Relaxed crystal structures

TiNb2O5 (P63/mmc), relaxed in r2SCAN+U:
{"group": "P6_3/mmc", "cell": {"a": 3.094, "c": 22.938}, "sites": [["Ti", "2c", "1/3", "2/3", 0.25], ["Nb", "4f", "1/3", "2/3", 0.6043], ["O", "2d", "1/3", "2/3", 0.75], ["O", "4f", "1/3", "2/3", 0.0568], ["O", "4f", "1/3", "2/3", 0.1622]]}

TiNb2O5 (P-1), relaxed in r2SCAN+U:
{"group": "P-1", "cell": {"a": 7.882, "b": 8.243, "c": 8.451, "alpha": 113.77, "beta": 64.43, "gamma": 123.89}, "sites": [["Nb", "2i", 0.2784, 0.0211, 0.8536], ["Nb", "2i", 0.0235, 0.1552, 0.8504], ["Nb", "2i", 0.1367, 0.2582, 0.1615], ["Nb", "2i", 0.2566, 0.3581, 0.4901], ["Ti", "2i", 0.575, 0.2021, 0.5023], ["Ti", "2i", 0.7139, 0.2839, 0.8825], ["O", "2i", 0.5966, 0.0913, 0.678], ["O", "2i", 0.1237, 0.1088, 0.3279], ["O", "2i", 0.7283, 0.1479, -0.0014], ["O", "2i", 0.3072, 0.1774, 0.6897], ["O", "2i", 0.8452, 0.2343, 0.3285], ["O", "2i", 0.4437, 0.2761, 0.016], ["O", "2i", 0.028, 0.3216, 0.7027], ["O", "2i", 0.5268, 0.3528, 0.3979], ["O", "2i", 0.1568, 0.4302, 0.0307], ["O", "2i", 0.7311, 0.4905, 0.6355]]}

TiNb2O5 (P1), relaxed in r2SCAN+U:
{"group": "P1", "cell": {"a": 5.278, "b": 5.57, "c": 7.458, "alpha": 110.11, "beta": 91.18, "gamma": 115.63}, "sites": [["Ti", "1a", 0, 0, 0], ["Ti", "1a", 0.055, 0.0171, 0.5114], ["Nb", "1a", 0.4179, 0.7507, 0.3045], ["Nb", "1a", 0.4605, 0.8141, 0.8375], ["Nb", "1a", 0.6372, 0.2125, 0.2047], ["Nb", "1a", 0.6692, 0.2726, 0.7544], ["O", "1a", 0.0253, 0.6286, 0.8764], ["O", "1a", 0.0633, 0.3986, 0.183], ["O", "1a", 0.2297, 0.016, 0.2699], ["O", "1a", 0.3125, 0.844, 0.5737], ["O", "1a", 0.3914, 0.3877, 0.6688], ["O", "1a", 0.4185, 0.2091, 0.9646], ["O", "1a", 0.6504, 0.8069, 0.0932], ["O", "1a", 0.6973, 0.6331, 0.3717], ["O", "1a", 0.7683, 0.1773, 0.4728], ["O", "1a", 0.8716, 0.0102, 0.7529]]}

TiNb2O5 (R-3), relaxed in r2SCAN+U:
{"group": "R-3", "cell": {"a": 7.809, "c": 56.812}, "sites": [["Nb", "18f", 0.2193, 0.0213, 0.02], ["Nb", "18f", 0.439, 0.3073, 0.0654], ["Nb", "18f", 0.8925, 0.3849, 0.1055], ["Nb", "6c", 0, 0, 0.4403], ["Ti", "6c", 0, 0, 0.3173], ["Ti", "6c", 0, 0, 0.0712], ["Ti", "18f", 0.2381, 0.0243, 0.1473], ["O", "18f", 0.2609, 0.8306, -0.0002], ["O", "18f", 0.1805, 0.2097, 0.044], ["O", "18f", 0.4902, 0.1231, 0.0411], ["O", "18f", 0.9404, 0.1816, 0.0839], ["O", "18f", 0.3836, 0.4878, 0.0851], ["O", "18f", 0.8463, 0.5815, 0.126], ["O", "18f", 0.1424, 0.4357, 0.1263], ["O", "18f", 0.2072, 0.2305, 0.165], ["O", "6c", 0, 0, 0.1319]]}

TiNb2O5 (P-1), relaxed in r2SCAN+U:
{"group": "P-1", "cell": {"a": 7.783, "b": 7.844, "c": 8.037, "alpha": 105.09, "beta": 99.42, "gamma": 120.57}, "sites": [["Nb", "2i", 0.2832, 0.0895, 0.1464], ["Nb", "2i", 0.045, 0.274, 0.163], ["Nb", "2i", 0.871, 0.8564, 0.1578], ["Ti", "2i", 0.729, 0.407, 0.1365], ["Nb", "2i", 0.2624, 0.8296, 0.5084], ["Ti", "2i", 0.3987, 0.3041, 0.5529], ["O", "2i", 0.2557, 0.8237, -0.0116], ["O", "2i", 0.1695, 0.4279, 0.0002], ["O", "2i", 0.4329, 0.261, 0.0025], ["O", "2i", 0.3375, 0.3809, 0.3357], ["O", "2i", 0.8927, 0.1206, 0.3346], ["O", "2i", 0.1766, 0.9769, 0.3451], ["O", "2i", 0.6179, 0.2502, 0.3262], ["O", "2i", 0.0387, 0.553, 0.3179], ["O", "2i", 0.7418, 0.6513, 0.3006], ["O", "2i", 0.4764, 0.8467, 0.3798]]}

TiNb2O5 (P-1), relaxed in r2SCAN+U:
{"group": "P-1", "cell": {"a": 7.695, "b": 7.782, "c": 7.893, "alpha": 104.89, "beta": 97.87, "gamma": 119.76}, "sites": [["Nb", "2i", 0.2813, 0.0879, 0.1452], ["Nb", "2i", 0.0318, 0.2691, 0.1564], ["Nb", "2i", 0.8688, 0.8609, 0.1666], ["Ti", "2i", 0.7233, 0.4025, 0.1456], ["Ti", "2i", 0.2412, 0.8073, 0.4867], ["Nb", "2i", 0.425, 0.3073, 0.5346], ["O", "2i", 0.2646, 0.8252, -0.0078], ["O", "2i", 0.1624, 0.4207, -0.0143], ["O", "2i", 0.4315, 0.2634, 0.0003], ["O", "2i", 0.3272, 0.3848, 0.3156], ["O", "2i", 0.8847, 0.1227, 0.3317], ["O", "2i", 0.1745, 0.9732, 0.3542], ["O", "2i", 0.6098, 0.2652, 0.3418], ["O", "2i", 0.0253, 0.5429, 0.3187], ["O", "2i", 0.7334, 0.6574, 0.3189], ["O", "2i", 0.4574, 0.8319, 0.3736]]}

TiNb2O5 (P-1), relaxed in r2SCAN+U:
{"group": "P-1", "cell": {"a": 7.73, "b": 7.904, "c": 7.868, "alpha": 105.3, "beta": 98.31, "gamma": 120.45}, "sites": [["Nb", "2i", 0.2807, 0.0853, 0.1479], ["Nb", "2i", 0.0437, 0.2722, 0.1667], ["Nb", "2i", 0.8668, 0.8594, 0.164], ["Nb", "2i", 0.7368, 0.4193, 0.1628], ["Ti", "2i", 0.2603, 0.8377, 0.5011], ["Ti", "2i", 0.4383, 0.3019, 0.5426], ["O", "2i", 0.2581, 0.8253, -0.0141], ["O", "2i", 0.1658, 0.4241, -0.0039], ["O", "2i", 0.4316, 0.2598, -0.0003], ["O", "2i", 0.3357, 0.3766, 0.3369], ["O", "2i", 0.8882, 0.122, 0.3351], ["O", "2i", 0.1723, 0.9717, 0.3482], ["O", "2i", 0.6155, 0.2587, 0.3411], ["O", "2i", 0.0387, 0.5541, 0.3206], ["O", "2i", 0.725, 0.6507, 0.3072], ["O", "2i", 0.4758, 0.8515, 0.3723]]}

TiNb2O5 (P1), relaxed in r2SCAN+U:
{"group": "P1", "cell": {"a": 7.781, "b": 7.869, "c": 7.936, "alpha": 105.41, "beta": 98.74, "gamma": 120.14}, "sites": [["Nb", "1a", 0.282, 0.087, 0.147], ["Nb", "1a", 0.7204, 0.9139, 0.856], ["Nb", "1a", 0.0456, 0.2756, 0.1641], ["Nb", "1a", 0.9574, 0.7264, 0.8393], ["Nb", "1a", 0.8679, 0.8636, 0.164], ["Nb", "1a", 0.1251, 0.1426, 0.8393], ["Nb", "1a", 0.7206, 0.4102, 0.1552], ["Ti", "1a", 0.269, 0.5921, 0.8506], ["Nb", "1a", 0.2616, 0.8357, 0.5033], ["Ti", "1a", 0.7557, 0.1817, 0.5027], ["Ti", "1a", 0.4214, 0.3127, 0.5535], ["Ti", "1a", 0.5705, 0.7061, 0.4575], ["O", "1a", 0.2533, 0.8262, 0.9884], ["O", "1a", 0.7445, 0.1781, 0.0125], ["O", "1a", 0.1689, 0.4198, 0.9984], ["O", "1a", 0.8333, 0.5779, 0.0057], ["O", "1a", 0.428, 0.261, -0.0029], ["O", "1a", 0.5761, 0.7504, 1.0021], ["O", "1a", 0.3385, 0.3785, 0.3419], ["O", "1a", 0.6595, 0.6138, 0.6596], ["O", "1a", 0.894, 0.1303, 0.3382], ["O", "1a", 0.1125, 0.8798, 0.6654], ["O", "1a", 0.1789, 0.9892, 0.3552], ["O", "1a", 0.8246, 0.027, 0.6507], ["O", "1a", 0.6181, 0.2592, 0.3318], ["O", "1a", 0.3942, 0.7521, 0.6565], ["O", "1a", 0.0386, 0.5594, 0.3183], ["O", "1a", 0.9596, 0.4488, 0.6772], ["O", "1a", 0.7275, 0.6541, 0.3065], ["O", "1a", 0.2688, 0.3394, 0.6892], ["O", "1a", 0.474, 0.854, 0.3728], ["O", "1a", 0.5227, 0.1654, 0.6253]]}

TiNb2O5 (P-1), relaxed in r2SCAN+U:
{"group": "P-1", "cell": {"a": 7.839, "b": 7.849, "c": 14.857, "alpha": 103.28, "beta": 81.87, "gamma": 120.04}, "sites": [["Nb", "2i", 0.4369, 0.1854, 0.3231], ["Nb", "2i", 0.1903, 0.3636, 0.3272], ["Nb", "2i", 0.0199, 0.9522, 0.3302], ["Nb", "2i", 0.252, 0.8236, 0.5035], ["Nb", "2i", 0.2438, 0.9013, 0.1762], ["Nb", "2i", 0.4225, 0.3242, 0.1717], ["Nb", "2i", 0.0104, 0.0809, 0.1713], ["Nb", "2i", 0.8224, 0.568, 0.9956], ["Ti", "2i", 0.8836, 0.4991, 0.3215], ["Ti", "2i", 0.3905, 0.2927, 0.5272], ["Ti", "2i", 0.5669, 0.7736, 0.1794], ["Ti", "2i", 0.2831, 0.8785, 0.972], ["O", "2i", 0.4082, 0.429, 0.4234], ["O", "2i", 0.9634, 0.1698, 0.418], ["O", "2i", 0.2438, 0.0293, 0.4292], ["O", "2i", 0.6892, 0.2955, 0.4145], ["O", "2i", 0.1201, 0.6043, 0.4116], ["O", "2i", 0.8105, 0.7123, 0.4033], ["O", "2i", 0.5292, 0.8719, 0.4386], ["O", "2i", 0.454, 0.0864, 0.0762], ["O", "2i", 0.1972, 0.2775, 0.082], ["O", "2i", 0.053, 0.8468, 0.0713], ["O", "2i", 0.3246, 0.6807, 0.0854], ["O", "2i", 0.6347, 0.5615, 0.0883], ["O", "2i", 0.7474, 0.9864, 0.0971], ["O", "2i", 0.8933, 0.396, 0.0615], ["O", "2i", 0.471, 0.9596, 0.2488], ["O", "2i", 0.9666, 0.3018, 0.2529], ["O", "2i", 0.3894, 0.5544, 0.2478], ["O", "2i", 0.0451, 0.7104, 0.2543], ["O", "2i", 0.6431, 0.3849, 0.2485], ["O", "2i", 0.7982, 0.8803, 0.2474]]}

TiNb2O5 (Cc), relaxed in r2SCAN+U:
{"group": "Cc", "cell": {"a": 8.781, "b": 5.115, "c": 24.341, "beta": 93.54}, "sites": [["Ti", "4a", 0, 0.0886, 0], ["Ti", "4a", 0.145, 0.3799, 0.4189], ["Ti", "4a", 0.3459, 0.1242, 1], ["Nb", "4a", 0.0594, 0.4581, 0.1085], ["Nb", "4a", 0.1222, 0.3781, 0.3003], ["Nb", "4a", 0.2004, 0.1177, 0.6087], ["Nb", "4a", 0.29, 0.1222, 0.8057], ["Nb", "4a", 0.4389, 0.3747, 0.1903], ["Nb", "4a", 0.4569, 0.3787, 0.3111], ["O", "4a", 0.0109, 0.2206, 0.5552], ["O", "4a", 0.0796, 0.1145, 0.1559], ["O", "4a", 0.1041, 0.2713, 0.7516], ["O", "4a", 0.1354, 0.3116, 0.8575], ["O", "4a", 0.1619, 0.039, 0.4618], ["O", "4a", 0.175, 0.2234, 0.0552], ["O", "4a", 0.271, 0.4633, 0.6498], ["O", "4a", 0.2851, 0.2172, 0.3579], ["O", "4a", 0.2938, 0.2187, 0.2531], ["O", "4a", 0.3138, 0.461, 0.9646], ["O", "4a", 0.3704, 0.1894, 0.5553], ["O", "4a", 0.3873, 0.0361, 0.1559], ["O", "4a", 0.4432, 0.3121, 0.7531], ["O", "4a", 0.4754, 0.2713, 0.8583], ["O", "4a", 0.4888, 0.0682, 0.4621]]}
